Relaxed surfaces of AlN (Cmc21)

Miller indices refer to the conventional cell with roughly a = 3.1 Å, b = 27.2 Å, c = 5.1 Å. A slab's termination, or an adsorbate's site, needn't be the most stable one. Unless it was free, the lattice is the bulk crystal's, which may come from another functional.

A (010) slab (10 Al and 10 N atoms), relaxed in r2SCAN:
20
Lattice="3.1104 0 0 0 5.0345 0 0 0 25.5918" pbc="T T F"
N 0 0.579 7.064
Al 0 2.309 7.312
N 1.555 3.095 7.825
Al 1.555 4.996 7.755
N 1.555 0.061 9.714
Al 1.555 3.223 9.747
Al 0 0.664 10.542
N 0 2.569 10.554
N 0 0.061 12.357
Al 0 3.187 12.363
Al 1.555 0.669 13.229
N 1.555 2.578 13.235
N 1.555 0.051 15.038
Al 1.555 3.181 15.05
Al 0 0.706 15.844
N 0 2.578 15.878
N 0 0.578 17.767
Al 0 2.479 17.836
Al 1.555 4.826 18.28
N 1.555 3.097 18.528

A (001) slab (30 Al and 30 N atoms), relaxed in r2SCAN with the first 20 atoms held:
60
Lattice="3.1104 0 0 -1.5552 13.462 0 0 0 27.2175" pbc="T T F"
Al 1.555 1.752 12.01
Al 1.555 12.555 11.995
N 1.555 3.635 12.103
N 0 6.287 12.095
N 1.555 8.967 12.087
N 0 0.895 12.616
N 0 11.707 12.601
Al 0 4.488 12.706
Al 1.555 7.17 12.703
Al 0 9.825 12.695
Al 0 0.907 14.512
Al 0 11.71 14.527
N 0 4.495 14.605
N 1.555 7.175 14.613
N 0 9.827 14.62
N 1.555 1.755 15.118
N 1.555 12.567 15.133
Al 1.555 3.637 15.213
Al 0 6.292 15.221
Al 1.555 8.974 15.223
N 1.555 3.611 7.231
N 1.555 9.005 7.213
N 0 6.308 7.324
Al 1.555 1.899 7.367
Al 1.555 12.547 7.381
N 0 0.896 7.588
Al 0 4.516 7.627
Al 1.555 7.217 7.625
N 0 11.708 7.594
Al 0 9.738 7.652
Al 0 0.913 9.568
N 0 4.492 9.618
N 1.555 7.182 9.644
Al 0 11.634 9.591
N 0 9.848 9.669
N 1.555 1.752 10.062
Al 0 6.3 10.135
N 1.555 12.57 10.073
Al 1.555 3.695 10.151
Al 1.555 8.95 10.166
Al 1.555 1.701 17.08
N 0 6.286 17.142
Al 1.555 12.573 17.054
N 1.555 3.644 17.17
N 1.555 8.956 17.16
N 0 0.891 17.621
Al 0 9.899 17.637
N 0 11.686 17.565
Al 0 4.483 17.671
Al 1.555 7.163 17.651
Al 0 0.853 19.641
N 0 4.5 19.637
N 1.555 7.163 19.635
N 0 9.822 19.64
Al 0 11.804 19.585
Al 1.555 3.487 19.879
Al 1.555 8.994 19.879
N 1.555 1.774 20.001
N 1.555 12.533 20.03
Al 0 6.262 20.126

A (021) slab (30 Al and 30 N atoms), relaxed in r2SCAN with the first 22 atoms held:
60
Lattice="3.1104 0 0 -1.5552 14.3726 0 0 0 27.7696" pbc="T T F"
N 1.555 1.837 11.379
N 0 6.787 11.676
Al 1.555 7.827 11.936
Al 0 12.718 12.054
N 1.555 13.733 12.321
N 1.555 4.305 12.611
N 0 10.987 12.8
Al 0 5.315 12.877
Al 1.555 2.509 13.184
N 1.555 8.5 13.723
Al 1.555 10.399 13.664
Al 0 0.013 14.101
N 0 1.919 14.052
Al 0 7.886 14.601
N 0 5.987 14.653
N 0 13.804 14.966
N 1.555 11.057 15.445
Al 1.555 5.397 15.523
Al 0 12.074 15.714
Al 0 2.594 15.823
N 1.555 3.6 16.094
N 0 8.551 16.391
N 0 5.124 7.089
Al 1.555 5.879 7.441
Al 0 10.989 7.622
N 1.555 11.88 7.674
N 1.555 2.587 8.079
Al 0 3.54 8.077
N 0 9.289 8.185
Al 1.555 0.964 8.711
Al 1.555 8.683 8.91
N 1.555 6.8 9.059
N 0 0.176 9.335
Al 1.555 12.637 9.34
Al 0 6.141 9.874
N 0 4.269 9.968
N 0 12.088 10.271
Al 1.555 3.636 10.721
N 1.555 9.301 10.783
Al 0 10.31 10.929
Al 0 0.827 11.133
Al 1.555 9.61 16.554
Al 1.555 0.12 16.773
N 0 1.14 17.061
N 1.555 6.055 17.425
Al 0 7.05 17.485
N 0 12.717 17.511
Al 1.555 4.167 17.878
N 1.555 10.239 18.423
Al 1.555 12.225 18.432
N 0 3.658 18.762
Al 0 1.7 18.924
Al 0 9.549 19.046
N 0 7.722 19.381
N 1.555 1.225 19.738
Al 1.555 6.889 19.901
N 1.555 12.942 20.11
Al 0 13.845 20.176
Al 0 4.493 20.373
N 1.555 5.322 20.759

A (1 15 0) slab (70 Al and 70 N atoms), relaxed in r2SCAN:
140
Lattice="5.0345 0 0 0 26.9334 0 0 0 23.3297" pbc="T T F"
N 0.603 0.466 7.026
N 3.098 2.253 6.965
N 0.005 5.851 7.04
N 2.523 7.633 7.037
N 0.005 11.225 7.037
N 2.526 13.004 7.025
N 5.033 16.612 7.036
N 2.538 18.398 6.963
N 0.596 22.002 7.023
N 3.111 23.783 7.01
Al 4.88 2.072 7.123
Al 0.757 18.218 7.121
Al 2.35 0.663 7.243
Al 3.272 6.013 7.208
Al 0.755 7.472 7.209
Al 3.27 11.384 7.208
Al 0.759 12.844 7.192
Al 2.365 22.163 7.192
Al 4.877 23.621 7.178
Al 3.286 16.809 7.251
Al 0.646 4.937 8.52
Al 3.161 8.548 8.52
Al 0.648 10.309 8.51
N 0.034 13.91 8.542
Al 3.168 13.926 8.507
Al 0.651 15.674 8.473
N 2.562 15.689 8.514
N 3.087 21.116 8.545
Al 4.987 21.087 8.498
N 0.567 24.691 8.524
Al 2.468 24.707 8.491
N 3.074 26.471 8.502
Al 4.986 26.457 8.461
N 0.064 3.177 8.599
Al 3.146 3.202 8.563
N 2.549 4.964 8.561
N 0.038 8.533 8.558
N 2.554 10.325 8.555
N 0.538 19.329 8.593
Al 2.492 19.354 8.558
N 0.056 0.464 10.133
Al 3.183 0.479 10.15
Al 0.663 2.241 10.112
N 2.561 2.257 10.103
N 0.05 5.84 10.12
Al 3.173 5.858 10.135
Al 0.658 7.629 10.125
N 2.568 7.648 10.114
N 0.042 11.212 10.111
Al 3.175 11.233 10.132
Al 0.646 12.993 10.088
N 2.577 13.012 10.076
N 0.546 16.618 10.144
N 3.075 18.411 10.1
Al 4.97 18.393 10.104
N 0.561 21.996 10.098
Al 2.459 22.02 10.121
N 3.059 23.794 10.06
Al 4.991 23.773 10.072
Al 2.455 16.635 10.16
Al 0.643 10.302 11.635
N 2.571 10.307 11.638
N 3.065 21.083 11.621
Al 4.996 21.078 11.619
N 0.048 3.146 11.665
Al 3.173 3.153 11.668
Al 0.656 4.936 11.661
N 2.565 4.942 11.665
N 0.039 8.526 11.669
Al 3.175 8.535 11.675
N 0.548 13.938 11.709
Al 2.479 13.944 11.711
N 3.078 15.722 11.673
Al 4.975 15.71 11.663
N 0.561 19.3 11.657
Al 2.457 19.312 11.667
N 0.054 24.715 11.692
Al 3.16 24.72 11.695
Al 0.658 26.487 11.655
N 2.557 26.495 11.66
N 0.051 0.44 13.215
Al 3.175 0.459 13.205
Al 0.656 2.23 13.195
N 2.568 2.249 13.21
N 0.043 5.831 13.226
Al 3.18 5.847 13.218
Al 0.666 7.609 13.18
N 2.574 7.625 13.197
N 3.078 13.026 13.232
Al 4.976 13.002 13.208
N 0.558 16.611 13.23
Al 2.453 16.629 13.225
N 3.063 18.403 13.186
Al 4.972 18.387 13.17
Al 3.163 22.029 13.242
Al 0.658 23.789 13.198
N 2.559 23.81 13.219
N 0.542 11.227 13.27
Al 2.474 11.248 13.258
N 0.06 22.01 13.254
N 2.581 4.911 14.731
N 3.055 15.693 14.736
N 0.032 3.124 14.769
Al 3.164 3.151 14.81
Al 0.628 4.886 14.766
N 0.557 8.55 14.827
N 3.084 10.331 14.805
Al 4.985 10.314 14.839
N 0.57 13.906 14.785
Al 2.47 13.935 14.831
Al 5.009 15.668 14.772
N 0.044 19.332 14.816
Al 0.651 21.096 14.822
N 2.552 21.112 14.788
N 0.037 24.697 14.774
Al 3.166 24.712 14.82
Al 0.644 26.474 14.81
N 2.555 26.489 14.771
Al 2.469 8.565 14.869
Al 3.168 19.347 14.857
Al 3.272 0.616 16.121
Al 0.755 2.076 16.122
Al 4.867 7.425 16.086
Al 4.882 12.858 16.138
Al 0.769 18.212 16.079
Al 3.276 22.178 16.138
Al 0.753 23.638 16.122
Al 2.363 6.016 16.207
Al 2.36 11.401 16.152
Al 3.274 16.804 16.208
N 0.006 0.455 16.292
N 2.523 2.237 16.289
N 3.12 7.622 16.304
N 0.593 11.238 16.32
N 3.114 13.02 16.306
N 2.516 18.41 16.294
N 0.008 22.017 16.304
N 2.522 23.797 16.293
N 0.581 5.835 16.364
N 0.021 16.624 16.367
